Relaxed point defects in Tl2Te5O13 (P-1)

Each is one defect in a periodic cell, named by the atoms that it adds and removes. Nearby atoms may have rearranged, and its site needn't be the most stable one. Unless it was free, the lattice is the bulk crystal's, which may come from another functional.

One interstitial Tl atom (O78Te30Tl13, charge +3), loosely relaxed in r2SCAN+rVV10:
121
Lattice="-9.1845 -8.5173 -0.2194 7.5401 0.4189 10.4964 -11.3229 8.1856 0.0465" pbc="T T T"
Te -9.68 -3.525 0.09
O -17.035 1.302 0.152
O -10.134 1.599 0.198
Te -14.089 4.848 0.224
Te -7.321 4.924 0.258
O -8.195 -5.645 0.428
Tl -4.628 0.391 0.534
O -5.544 2.689 0.6
O -12.602 2.925 0.609
O -12.444 -4.274 1.04
O -5.924 -4.235 1.119
O -10.168 4.324 1.138
Te -6.318 -2.136 1.202
Te -13.014 -1.833 1.238
Te -10.727 6.525 1.438
O -6.379 -0.088 1.54
O -13.241 -0.029 1.662
Te -16.26 0.57 1.971
Te -9.437 0.765 1.974
O -15.136 2.09 1.997
O -14.584 -2.49 2.132
O -8.206 2.201 2.066
O -7.864 -2.381 2.226
O 0.133 0.116 2.195
Te -2.033 0.554 2.281
O -12.289 5.845 2.271
O -1.388 2.303 2.358
Tl -8.341 -6.233 2.584
O -5.036 -2.313 2.597
O -3.926 1.152 2.552
Tl -12.91 1.946 2.605
O -11.826 -2.246 2.667
Tl -5.995 2.176 2.773
O -9.512 6.13 2.834
O -6.256 -6.654 2.89
O -10.716 1.785 2.909
Tl -11.558 -4.421 3.235
Tl -4.753 -4.435 3.244
O -9.323 -4.281 3.268
O -2.471 -4.243 3.288
Tl -9.269 3.882 3.303
O -6.992 4.141 3.322
O -15.569 0.005 3.798
O -8.77 0.138 3.841
O -1.956 0.107 4.118
O -6.828 -4.218 4.192
Te -8.305 -2.972 4.173
Te -1.465 -2.934 4.192
O -4.496 4.046 4.211
Te -5.9 5.397 4.216
O -11.263 4.086 4.311
Te -11.62 -0.995 4.8
Te 1.999 -0.846 4.84
O -13.239 1.35 4.753
O -6.394 1.425 4.795
Te -4.817 -0.938 4.88
O 0.393 1.641 4.971
O -4.491 -5.629 5.089
O -10.802 -2.709 5.078
O -3.979 -2.634 5.131
O -8.933 2.689 5.187
O -8.452 5.686 5.212
O -2.231 2.724 5.254
O -13.319 -1.503 5.435
Te -14.953 0.879 5.402
Te -8.138 0.987 5.43
O -6.521 -1.401 5.556
O 0.324 -1.29 5.579
Te -1.272 1.155 5.691
O -8.52 -4.108 6.016
Te -7.018 -5.329 6.141
O -1.659 -4.016 6.057
O -6.16 4.225 6.126
Te -11.483 2.951 6.248
O -10.953 -0.142 6.396
O -4.155 -0.045 6.436
O 2.722 0.099 6.396
Te -4.674 3.034 6.358
O -6.004 -3.991 6.994
Tl -3.726 -3.829 7.009
O -10.465 4.287 7.095
O -3.648 4.424 7.114
Tl -8.187 4.452 7.112
Tl -1.359 4.661 7.223
O -3.407 -6.012 7.424
O -9.046 -1.736 7.405
O -2.201 -1.629 7.416
O -6.674 6.619 7.421
O -1.137 2.421 7.635
Tl -6.883 -1.916 7.717
Tl -0.052 -1.857 7.74
O -7.979 2.276 7.672
Tl -4.522 6.472 7.816
O -0.708 -5.759 8.09
O -4.694 -2.091 8.238
O 2.155 -1.968 8.218
Te 3.328 -0.503 8.165
O -5.212 2.55 8.231
Te -10.366 -0.697 8.27
Te -3.514 -0.619 8.32
O 1.616 2.65 8.254
O -13.315 -0.041 8.429
O -2.347 6.33 8.43
O 0.366 0.203 8.54
O -6.499 0.084 8.61
Te -2.318 -6.459 8.917
Te -6.799 1.863 9.103
Te 0.027 1.971 9.084
O -2.924 -4.114 9.197
O -7.334 4.28 9.333
O -0.522 4.302 9.358
O -7.278 -2.84 9.74
O -0.456 -2.772 9.765
O -4.898 5.699 9.897
Te -5.642 -4.646 10.004
Te 0.997 -4.832 10.098
O -9.737 -1.497 10.135
O -2.881 -1.4 10.152
O 3.976 -1.162 10.178
O 4.385 2.092 10.247
Te -3.407 3.689 10.24

One interstitial Tl atom (O78Te30Tl13, charge +1), loosely relaxed in r2SCAN+rVV10:
121
Lattice="-9.1845 -8.5173 -0.2194 7.5401 0.4189 10.4964 -11.3229 8.1856 0.0465" pbc="T T T"
O -16.648 1.584 -0.002
Te -9.528 -3.484 0.112
O -10.098 1.496 0.22
O -3.159 1.661 0.2
Te -7.226 4.925 0.224
Te -14.025 4.78 0.254
O -7.828 -5.44 0.555
O -12.562 2.787 0.579
O -5.702 2.873 0.623
O -12.481 -4.163 0.951
O -5.484 -3.963 1.15
Te -13.027 -1.84 1.244
O -10.177 4.193 1.196
Te -6.176 -1.644 1.334
Te -10.782 6.448 1.5
O -6.549 0.112 1.843
O -10.541 -6.195 1.927
O -13.343 -0.069 1.858
Te -16.022 0.496 1.887
O 0.101 0.051 2.033
Te -9.408 0.727 2.043
O -14.577 -2.522 2.126
Te -2.514 0.824 2.083
O -8.268 2.228 2.121
O -7.728 -2.389 2.177
O -15.151 2.129 2.198
O -6.483 -7.343 2.319
O -12.328 5.748 2.323
Tl -8.376 -6.284 2.633
O -11.794 -2.286 2.62
Tl -12.88 1.995 2.624
Tl -6.032 2.102 2.674
O -4.996 -2.019 2.786
O -3.848 1.878 2.932
O -9.545 6.078 2.889
O -10.736 1.707 2.969
Tl -11.613 -4.516 3.101
O -9.328 -4.275 3.144
Tl -4.686 -4.211 3.324
O -6.944 4.107 3.348
O -2.48 -4.194 3.361
Tl -9.244 3.889 3.358
O -15.677 -0.061 3.795
O -8.77 0.132 3.91
O -6.823 -4.369 4.014
O -1.992 0.261 3.988
Te -8.239 -3.047 4.06
Te -1.444 -2.882 4.236
O -11.281 4.102 4.344
O -4.407 4.218 4.333
Te -5.916 5.395 4.254
Te -11.617 -1.044 4.738
O -13.309 1.381 4.727
O -6.382 1.483 4.814
Te -4.766 -0.818 4.884
Te 2.046 -0.83 4.947
O 0.448 1.535 4.915
O -4.61 -5.689 4.99
O -10.798 -2.732 5.041
O -3.967 -2.552 5.153
O -8.936 2.699 5.212
O -2.061 2.835 5.242
Te -15.021 0.879 5.341
O -8.477 5.64 5.261
O -13.304 -1.461 5.472
O -6.467 -1.333 5.497
Te -8.102 1.018 5.466
Te -1.299 1.131 5.551
O 0.351 -1.291 5.658
O -8.523 -4.267 5.886
O -1.727 -4.049 6.043
O -6.151 4.215 6.109
Te -6.991 -5.387 6.184
Te -11.555 2.907 6.247
O -10.845 -0.15 6.274
Te -4.635 3.058 6.305
O -4.14 -0.018 6.526
O 2.8 0.03 6.492
O -6.019 -3.937 6.897
Tl -3.706 -3.681 7.08
Tl -8.2 4.485 7.138
O -8.97 -2.004 7.209
O -3.643 4.412 7.189
Tl -1.353 4.583 7.158
O -10.588 4.178 7.257
O -2.177 -1.634 7.427
O -6.681 6.462 7.514
O -3.873 -5.834 7.569
Tl -6.805 -1.928 7.652
O -8.021 2.362 7.669
O -1.163 2.404 7.72
Tl 0.009 -1.833 7.782
Tl -4.485 6.492 7.849
O -12.384 2.065 7.855
O -11.477 -2.04 8.135
Te -10.086 -0.756 8.055
O -5.24 2.402 8.097
O -4.656 -2.02 8.338
O 2.193 -1.982 8.328
O 1.615 2.644 8.251
Te -3.417 -0.579 8.368
Te 3.473 -0.565 8.388
O -6.918 0.056 8.573
O 0.239 0.197 8.636
O -5.106 8.478 8.629
Te -2.663 -6.439 8.887
Te -6.839 1.875 9.073
Te 0.027 1.978 9.145
O -2.692 -4.054 9.161
O -7.288 4.188 9.369
O -0.518 4.326 9.364
O -7.191 -2.87 9.675
O -0.315 -2.637 9.833
O -4.825 5.58 9.899
O -9.564 -1.478 9.983
Te -5.71 -4.778 10.06
Te 1.356 -4.466 10.185
O -2.774 -1.375 10.17
O 4.035 -1.313 10.218
Tl -11.361 0.807 10.335
Te -3.343 3.602 10.262

One interstitial Tl atom (O78Te30Tl13, charge +2, atomic moments summing to 0.8 μB), loosely relaxed in r2SCAN+rVV10:
121
Lattice="-9.1845 -8.5173 -0.2194 7.5401 0.4189 10.4964 -11.3229 8.1856 0.0465" pbc="T T T"
Te -9.621 -3.492 0.113
Tl -4.964 0.534 0.21
O -16.983 1.332 0.159
O -10.059 1.561 0.188
Te -14.059 4.786 0.182
Te -7.253 4.924 0.264
O -8.135 -5.583 0.463
O -12.559 2.822 0.578
O -5.497 2.859 0.67
O -5.792 -4.165 1.084
O -12.355 -4.139 1.061
O -10.153 4.281 1.133
Te -6.301 -1.989 1.291
Te -13.002 -1.79 1.267
Te -10.712 6.559 1.431
O -6.575 -0.067 1.757
O -13.312 -0.016 1.754
Te -16.259 0.584 1.984
Te -9.396 0.738 1.988
O -15.119 2.087 2.032
O -14.563 -2.503 2.132
O 0.201 0.126 2.099
Te -2.241 0.623 2.14
O -8.202 2.205 2.087
O -7.865 -2.465 2.217
O -1.469 2.316 2.344
O -12.275 5.86 2.264
O -4.071 1.067 2.443
Tl -8.389 -6.294 2.556
Tl -12.885 1.973 2.618
O -5.068 -2.274 2.703
O -11.811 -2.184 2.705
Tl -6.017 2.155 2.795
O -9.497 6.125 2.825
O -6.255 -6.607 2.864
O -10.7 1.756 2.902
Tl -4.765 -4.436 3.231
Tl -11.533 -4.362 3.252
O -9.317 -4.316 3.305
O -2.479 -4.223 3.261
Tl -9.274 3.884 3.286
O -6.992 4.142 3.317
O -15.612 0.001 3.838
O -8.783 0.131 3.878
O -2.032 0.132 4.002
O -6.806 -4.208 4.22
Te -8.29 -2.988 4.175
Te -1.454 -2.918 4.152
O -4.485 4.031 4.187
Te -5.89 5.375 4.219
O -11.277 4.075 4.27
Te -11.609 -0.962 4.826
O -13.247 1.36 4.766
O -6.388 1.42 4.831
Te -4.814 -0.95 4.872
Te 2.019 -0.844 4.859
O 0.362 1.594 4.912
O -4.487 -5.623 5.095
O -10.794 -2.685 5.1
O -3.979 -2.64 5.138
O -8.914 2.697 5.187
O -2.261 2.713 5.196
O -8.45 5.673 5.214
O -13.31 -1.486 5.44
Te -14.962 0.886 5.414
Te -8.135 0.99 5.458
O -6.518 -1.414 5.559
O 0.331 -1.3 5.563
Te -1.331 1.119 5.571
O -8.516 -4.118 6.026
O -1.662 -4.037 6.036
Te -7.013 -5.344 6.146
O -6.16 4.181 6.091
Te -11.5 2.929 6.243
Te -4.654 3.019 6.349
O -4.138 -0.065 6.437
O 2.724 0.061 6.435
O -10.992 -0.13 6.452
O -6.01 -4.027 7.039
Tl -3.708 -3.808 7.021
O -10.473 4.269 7.095
Tl -8.191 4.423 7.094
O -3.645 4.435 7.081
Tl -1.356 4.681 7.24
O -9.033 -1.713 7.397
O -2.21 -1.696 7.4
O -6.641 6.511 7.369
O -3.489 -5.984 7.495
O -1.239 2.464 7.632
Tl -6.858 -1.923 7.713
Tl -0.042 -1.884 7.718
O -7.975 2.247 7.66
Tl -4.492 6.47 7.82
O -0.745 -5.822 8.035
O 2.176 -1.959 8.241
Te 3.445 -0.569 8.196
O -5.199 2.542 8.215
O 1.556 2.54 8.19
O -4.677 -2.095 8.267
Te -10.327 -0.694 8.308
Te -3.476 -0.635 8.31
O -13.53 -0.061 8.532
O 0.033 0.181 8.512
O -2.331 6.348 8.469
O -6.468 0.08 8.583
Te -2.357 -6.435 8.95
Te -0.075 1.966 9.047
Te -6.783 1.853 9.093
O -2.874 -4.087 9.223
O -7.308 4.201 9.289
O -0.446 4.326 9.345
O -7.226 -2.779 9.749
O -0.405 -2.746 9.77
O -4.846 5.57 9.855
Te 1.063 -4.779 10.131
Te -5.531 -4.595 10.066
O -9.683 -1.489 10.136
O 4.081 -1.27 10.102
O -2.837 -1.38 10.155
Te -3.365 3.651 10.236
O 4.514 2.2 10.465

One interstitial Te atom (O78Te31Tl12, charge +6), loosely relaxed in r2SCAN+rVV10:
121
Lattice="-9.1845 -8.5173 -0.2194 7.5401 0.4189 10.4964 -11.3229 8.1856 0.0465" pbc="T T T"
O -12.837 2.283 0.125
Te -9.556 -3.605 0.2
O -10.23 1.298 0.199
O -3.365 1.638 0.223
Te -14.129 4.727 0.203
Te -7.283 4.959 0.305
O -8.053 -5.592 0.449
O -5.827 2.971 0.641
O -5.61 -4.04 0.89
O -12.551 -4.15 0.957
Te -13.009 -2.095 1.141
Te -6.297 -1.631 1.22
O -10.844 3.802 1.385
Te -10.751 6.429 1.376
O 0.537 0.088 1.573
Te -15.469 0.357 1.559
O -13.619 -0.102 1.736
O -10.668 -6.218 1.833
O -6.798 0.071 1.802
O -14.619 -2.596 2.037
O -7.817 -2.507 2.02
Te -9.525 0.587 2.038
Te -2.706 0.84 2.056
O -14.989 2.089 2.142
O -8.465 2.159 2.108
O -1.017 -2.125 2.318
Tl -8.531 -6.497 2.451
O -11.831 -2.27 2.596
O -5.065 -1.993 2.617
Tl -6.173 2.026 2.637
O -6.302 -6.486 2.667
Tl -12.89 2.108 2.701
O -9.58 5.948 2.825
O -10.943 1.432 3.028
O -3.983 1.885 2.953
Tl -11.592 -4.489 3.149
Tl -4.774 -4.113 3.144
O -9.342 -4.343 3.184
O -2.519 -4.131 3.19
Tl -9.36 3.763 3.327
O -7.01 4.035 3.325
O -15.636 -0.027 3.675
O -8.926 0.074 3.938
O -1.994 0.286 3.907
Te -8.333 -2.974 3.983
O -6.811 -4.077 4.206
Te -1.52 -2.814 4.157
Te -6.018 5.371 4.174
Te -5.655 -7.06 4.33
O -11.409 4.03 4.277
O -4.432 4.282 4.312
O -4.584 -5.576 4.774
Te 1.867 -1.131 4.809
O -6.485 1.431 4.754
O 0.414 1.523 4.819
Te -11.54 -0.925 4.865
Te -4.844 -0.8 4.977
O -4.106 -2.556 5.133
O -13.08 1.42 5.125
O -10.878 -2.651 5.158
O -2.147 2.822 5.232
O -8.534 5.445 5.155
O 0.112 -1.554 5.308
O -8.995 2.644 5.257
Te -8.158 0.929 5.487
Te -1.323 1.134 5.485
O -13.397 -1.238 5.604
O -6.523 -1.206 5.745
O -8.613 -3.987 6.014
O -1.754 -4.022 6.048
Te -14.376 0.509 6.099
Te -4.61 3.126 6.146
O -6.142 4.327 6.099
Te -11.561 2.988 6.205
Te -7.113 -5.098 6.322
O -10.869 -0.069 6.411
O -4.035 0.018 6.511
O 2.152 -0.432 6.614
Tl -3.729 -3.656 7.03
Tl -8.262 4.249 7.008
O -3.589 4.489 6.99
O -6.053 -3.815 7.149
O -10.544 4.34 7.109
Tl -1.366 4.672 7.297
O -3.527 -5.905 7.447
O -2.131 -1.695 7.414
O -6.665 6.804 7.383
O -8.964 -1.608 7.519
Tl 0.063 -1.754 7.631
O -7.67 2.178 7.555
O -1.204 2.404 7.728
O -13.563 0.148 7.832
Tl -6.788 -1.607 7.905
Tl -4.587 6.233 7.914
O -0.772 -5.717 8.128
O -4.993 2.694 8.093
O -11.568 -2.09 8.219
O -4.59 -2.006 8.348
Te 3.219 -0.679 8.348
O 1.549 2.645 8.299
Te -10.339 -0.646 8.358
Te -3.338 -0.574 8.358
O 2.212 -2.28 8.469
O 0.16 0.113 8.771
O -5.965 0.292 8.939
Te -2.375 -6.257 8.95
Te -6.513 2.08 9.057
Te -0.061 1.953 9.163
O -7.145 4.054 9.202
O -2.807 -4.229 9.258
O -0.537 4.351 9.423
O -0.293 -2.953 9.714
O -7.239 -2.713 9.788
O -4.876 5.448 9.938
Te -5.828 -4.807 10.046
Te 0.974 -4.463 10.02
O 4.092 -1.358 10.126
O -2.621 -1.502 10.153
O -9.749 -1.449 10.16
O -7.947 1.632 10.211
Te -3.46 3.39 10.211

One interstitial Te atom (O78Te31Tl12, charge +4), loosely relaxed in r2SCAN+rVV10:
121
Lattice="-9.1845 -8.5173 -0.2194 7.5401 0.4189 10.4964 -11.3229 8.1856 0.0465" pbc="T T T"
Te -9.649 -3.526 0.087
O -10.188 1.512 0.208
Te -14.141 4.822 0.23
Te -7.245 4.889 0.249
O -3.278 1.707 0.273
O -7.75 -5.822 0.399
O -12.661 2.737 0.535
Te -18.413 0.517 0.555
O -5.76 2.942 0.635
O -12.578 -4.083 0.957
O -5.616 -4.073 1.093
O -10.377 4.21 1.142
Te -13.026 -2.008 1.196
Te -6.229 -1.675 1.322
Te -10.758 6.184 1.301
O 0.476 0.382 1.742
O -6.523 0.099 1.814
O -10.628 -6.105 1.923
O -13.489 -0.069 2.003
Te -15.445 0.267 2.021
Te -9.425 0.739 2.04
O -14.615 -2.513 2.105
Te -2.601 0.91 2.063
O -8.305 2.261 2.075
O -6.34 -7.283 2.207
O -7.796 -2.381 2.178
O -15.031 2.081 2.192
O -0.984 -2.198 2.279
O -11.821 -2.288 2.609
Tl -12.805 2.142 2.691
Tl -6.078 2.085 2.68
O -9.493 6.043 2.696
Tl -8.52 -6.239 2.818
O -5.049 -2.11 2.758
O -10.733 1.732 2.989
O -3.902 1.896 3.003
Tl -11.641 -4.491 3.194
O -9.368 -4.24 3.183
Tl -4.723 -4.292 3.279
O -2.487 -4.114 3.292
Tl -9.228 3.906 3.377
O -6.954 4.09 3.382
O -15.638 -0.099 3.874
O -8.78 0.151 3.874
O -1.883 0.317 3.928
O -6.876 -4.406 3.982
Te -8.227 -3.009 4.062
Te -1.459 -2.825 4.232
O -11.314 4.113 4.259
Te -5.954 5.389 4.3
O -4.438 4.21 4.368
Te -11.646 -1.043 4.766
O -13.29 1.42 4.816
O -6.417 1.471 4.823
Te -4.794 -0.879 4.856
Te 2.002 -0.817 4.934
O -4.595 -5.691 5.017
O -10.81 -2.727 5.049
O -3.972 -2.593 5.13
O 0.416 1.537 5.073
O -8.969 2.696 5.22
O -8.468 5.673 5.206
O -2.116 2.81 5.297
O -13.35 -1.495 5.446
O -6.489 -1.392 5.489
Te -14.968 0.921 5.493
Te -8.131 1.007 5.475
O 0.308 -1.318 5.602
Te -1.368 1.094 5.602
O -8.502 -4.201 5.953
O -1.684 -3.993 6.044
O -6.149 4.289 6.146
Te -7.031 -5.401 6.219
Te -11.512 2.96 6.236
O -10.95 -0.158 6.33
Te -4.648 3.068 6.295
O -4.13 -0.038 6.474
O 2.69 0.042 6.49
O -6.002 -3.994 6.947
Tl -3.714 -3.74 7.046
O -10.495 4.293 7.099
O -3.633 4.41 7.141
Tl -8.2 4.489 7.096
Tl -1.342 4.572 7.172
O -9.022 -1.847 7.273
O -3.525 -5.982 7.419
O -2.215 -1.652 7.458
O -6.709 6.6 7.534
O -7.908 2.315 7.575
Tl -6.872 -1.949 7.651
O -1.172 2.366 7.731
Tl -0.051 -1.824 7.77
Tl -4.531 6.439 7.81
O -0.763 -5.797 8.04
Te -10.293 -0.766 8.138
O -5.19 2.556 8.195
O -4.701 -2.08 8.286
O 2.134 -1.99 8.314
Te -3.523 -0.6 8.327
O 1.609 2.618 8.284
Te 3.333 -0.525 8.379
O -13.44 -0.039 8.403
O -2.335 6.321 8.378
O -6.521 0.065 8.5
O 0.291 0.163 8.669
Te -2.374 -6.45 8.869
Te -6.787 1.837 9.033
O -2.88 -4.115 9.181
Te 0.006 1.95 9.166
O -7.454 4.212 9.375
O -0.485 4.299 9.357
O -7.207 -2.812 9.715
O -0.405 -2.838 9.791
O -4.929 5.577 9.877
Te -5.78 -4.759 10.034
Te 1.377 -4.423 9.989
O -9.655 -1.518 10.04
Te -3.498 3.526 10.148
O -2.85 -1.42 10.197
O 3.952 -1.26 10.223
O -9.213 1.975 10.26

One interstitial Te atom (O78Te31Tl12, charge +3, atomic moments summing to 0.9 μB), loosely relaxed in r2SCAN+rVV10:
121
Lattice="-9.1845 -8.5173 -0.2194 7.5401 0.4189 10.4964 -11.3229 8.1856 0.0465" pbc="T T T"
Te -9.642 -3.559 0.107
O -10.191 1.479 0.216
Te -14.139 4.821 0.209
O -3.297 1.691 0.31
Te -7.243 4.921 0.253
O -7.712 -5.846 0.364
Te -18.436 0.477 0.445
O -12.66 2.726 0.518
O -5.762 2.968 0.65
O -12.551 -4.092 0.975
O -5.607 -4.103 1.095
Te -12.985 -1.963 1.224
O -10.384 4.161 1.174
Te -6.21 -1.672 1.319
Te -10.755 6.218 1.289
O 0.51 0.199 1.652
O -6.49 0.112 1.778
O -10.617 -6.112 1.947
Te -15.434 0.246 1.918
O -13.394 -0.085 2.033
Te -9.421 0.733 2.043
O -14.578 -2.504 2.117
O -17.526 0.628 2.098
Te -2.587 0.913 2.121
O -15.029 2.058 2.141
O -8.295 2.251 2.068
O -7.768 -2.355 2.198
O -0.987 -2.184 2.268
O -11.778 -2.283 2.623
O -5.002 -2.09 2.731
Tl -12.801 2.133 2.665
Tl -6.07 2.087 2.679
O -9.505 6.031 2.697
Tl -8.464 -6.275 2.946
O -10.723 1.725 2.997
O -3.905 1.889 3.052
Tl -11.605 -4.487 3.21
O -9.381 -4.155 3.209
Tl -4.729 -4.282 3.259
O -2.494 -4.121 3.27
Tl -9.234 3.905 3.353
O -6.944 4.098 3.37
O -15.627 -0.109 3.786
O -8.76 0.16 3.876
O -1.854 0.346 3.979
O -6.821 -4.239 4.117
Te -8.259 -2.932 4.089
Te -1.465 -2.825 4.205
O -11.327 4.114 4.249
Te -5.946 5.405 4.283
O -4.422 4.237 4.372
Te -11.665 -1.023 4.755
O -13.305 1.426 4.787
O -6.411 1.481 4.827
Te -4.791 -0.875 4.883
Te 1.957 -0.818 4.931
O -4.616 -5.702 4.963
O -10.845 -2.697 5.082
O -3.983 -2.592 5.145
O -8.96 2.713 5.209
O -8.489 5.683 5.191
O 0.368 1.532 5.324
O -13.377 -1.459 5.429
Te -14.996 0.899 5.408
O -2.145 2.84 5.355
O -6.493 -1.362 5.51
Te -8.125 1.022 5.479
O 0.283 -1.357 5.616
Te -1.429 1.109 5.704
O -8.526 -4.153 5.977
O -1.701 -3.994 6.035
O -6.151 4.3 6.138
Te -7.056 -5.362 6.188
Te -11.534 2.957 6.221
O -10.968 -0.122 6.315
Te -4.646 3.083 6.283
O -4.152 -0.049 6.51
O 2.692 0.038 6.468
O -6.012 -3.992 6.983
Tl -3.73 -3.753 7.051
O -10.509 4.272 7.106
O -3.647 4.428 7.149
Tl -8.209 4.492 7.072
Tl -1.359 4.582 7.186
O -9.015 -1.824 7.251
O -3.57 -5.993 7.413
O -2.225 -1.673 7.475
O -6.717 6.606 7.511
O -7.889 2.32 7.551
Tl -6.87 -1.952 7.664
Tl -0.061 -1.842 7.784
O -1.235 2.38 7.791
Tl -4.539 6.437 7.795
O -0.8 -5.826 8.005
O -11.516 -2.164 8.145
Te -10.286 -0.74 8.102
O -5.178 2.545 8.179
O -4.701 -2.095 8.317
O 2.129 -1.984 8.295
O 1.579 2.618 8.256
Te -3.521 -0.621 8.357
Te 3.33 -0.519 8.355
O -13.504 -0.052 8.395
O -6.528 0.064 8.512
O 0.25 0.164 8.668
Te -2.412 -6.458 8.853
Te -6.777 1.847 9.021
O -2.872 -4.13 9.185
Te 0.007 1.955 9.171
O -7.45 4.213 9.352
O -0.489 4.325 9.371
O -7.209 -2.792 9.722
O -0.403 -2.855 9.803
O -4.935 5.562 9.849
Te 1.389 -4.452 9.983
O -9.648 -1.479 10.038
Te -5.763 -4.759 10.068
O -2.837 -1.446 10.22
O 3.952 -1.262 10.198
O -9.18 1.952 10.203
Te -3.473 3.52 10.171

O in place of one Tl atom (O79Te30Tl11, charge +1), loosely relaxed in r2SCAN+rVV10:
120
Lattice="-9.1845 -8.5173 -0.2194 7.5401 0.4189 10.4964 -11.3229 8.1856 0.0465" pbc="T T T"
O -16.575 1.409 -0.027
Te -9.612 -3.604 0.162
O -10.09 1.639 0.19
Te -14.136 4.836 0.218
Te -7.26 4.885 0.239
O -3.086 1.635 0.324
O -12.575 2.834 0.545
O -7.696 -5.749 0.743
O -5.646 2.815 0.68
O -12.538 -4.109 1.017
O -5.463 -4.046 0.991
O -10.225 4.407 1.044
O -1.216 -0.1 1.106
Te -13.125 -1.819 1.17
Te -6.211 -1.614 1.309
Te -10.928 6.312 1.287
O -7.48 -7.029 1.37
O -13.681 -0.025 1.663
Te -16.045 0.469 1.814
O -6.743 0.103 1.855
O -10.593 -5.848 1.996
O -14.677 -2.526 2.025
Te -9.441 0.814 2.05
O -7.726 -2.429 2.114
Te -2.258 1.067 2.082
O -15.178 2.107 2.137
O -8.338 2.341 2.166
O -12.365 5.605 2.254
O -6.501 -6.897 2.412
O -11.964 -2.057 2.633
Tl -12.958 1.959 2.575
O -5.026 -2.039 2.733
Tl -6.036 2.056 2.671
O -9.752 6.231 2.777
O -3.953 1.145 2.851
O -10.832 1.758 2.916
Tl -4.776 -4.274 3.236
O -9.314 -4.106 3.212
Tl -11.46 -4.228 3.263
O -2.531 -4.255 3.376
Tl -9.239 4.058 3.397
O -6.975 4.136 3.357
O -15.862 0.046 3.788
O -1.589 0.34 3.771
O -8.864 0.212 3.913
Te -8.214 -2.903 4.044
O -6.759 -4.164 4.186
Te -1.488 -2.931 4.212
O -4.418 4.151 4.184
Te -5.883 5.412 4.193
O -11.279 4.092 4.325
O -13.346 1.291 4.685
Te -11.666 -0.92 4.845
O -6.41 1.512 4.776
Te -4.741 -0.892 4.932
Te 1.937 -0.719 4.942
O -4.535 -5.609 5.064
O -10.859 -2.631 5.081
O -3.958 -2.621 5.179
O -8.958 2.741 5.228
O -8.501 5.746 5.159
O 0.507 1.658 5.271
O -2.148 2.838 5.256
Te -15.063 0.886 5.357
O -13.365 -1.466 5.467
Te -8.123 1.053 5.471
O -6.452 -1.319 5.575
Te -1.255 1.183 5.56
O 0.294 -1.276 5.666
O -8.498 -4.066 6.007
Te -7.089 -5.371 6.089
O -1.68 -4.032 6.059
O -6.099 4.293 6.088
Te -11.485 2.95 6.259
Te -4.608 3.059 6.252
O -10.977 -0.106 6.437
O -4.089 -0.052 6.543
O 2.721 0.068 6.501
O -6.032 -4.034 7.024
Tl -3.765 -3.87 7.071
O -10.447 4.28 7.094
O -3.623 4.43 7.096
Tl -8.15 4.53 7.061
Tl -1.33 4.612 7.168
O -9.043 -1.719 7.361
O -3.484 -6.066 7.521
O -2.183 -1.727 7.453
O -6.678 6.65 7.515
O -7.906 2.331 7.594
Tl -6.873 -2.002 7.667
O -1.232 2.36 7.705
Tl -0.04 -1.903 7.822
Tl -4.516 6.456 7.825
O -0.709 -5.749 8.076
O -5.136 2.476 8.094
O 1.56 2.523 8.17
O -4.67 -2.114 8.317
O 2.163 -1.98 8.291
Te -10.342 -0.73 8.294
Te -3.446 -0.678 8.373
Te 3.344 -0.502 8.369
O -13.269 -0.042 8.356
O -2.332 6.299 8.442
O -6.615 0.043 8.552
O 0.156 0.104 8.731
Te -2.276 -6.498 8.929
Te -6.735 1.846 9.015
Te -0.004 1.936 9.108
O -7.237 4.255 9.25
O -2.893 -4.164 9.263
O -0.495 4.3 9.335
O -7.224 -2.878 9.705
O -0.364 -3.028 9.82
O -4.867 5.692 9.957
Te -5.645 -4.807 10.149
Te 1.388 -4.689 10.103
O -9.664 -1.516 10.11
Te -3.423 3.642 10.147
O -2.727 -1.467 10.206
O 3.953 -1.259 10.192
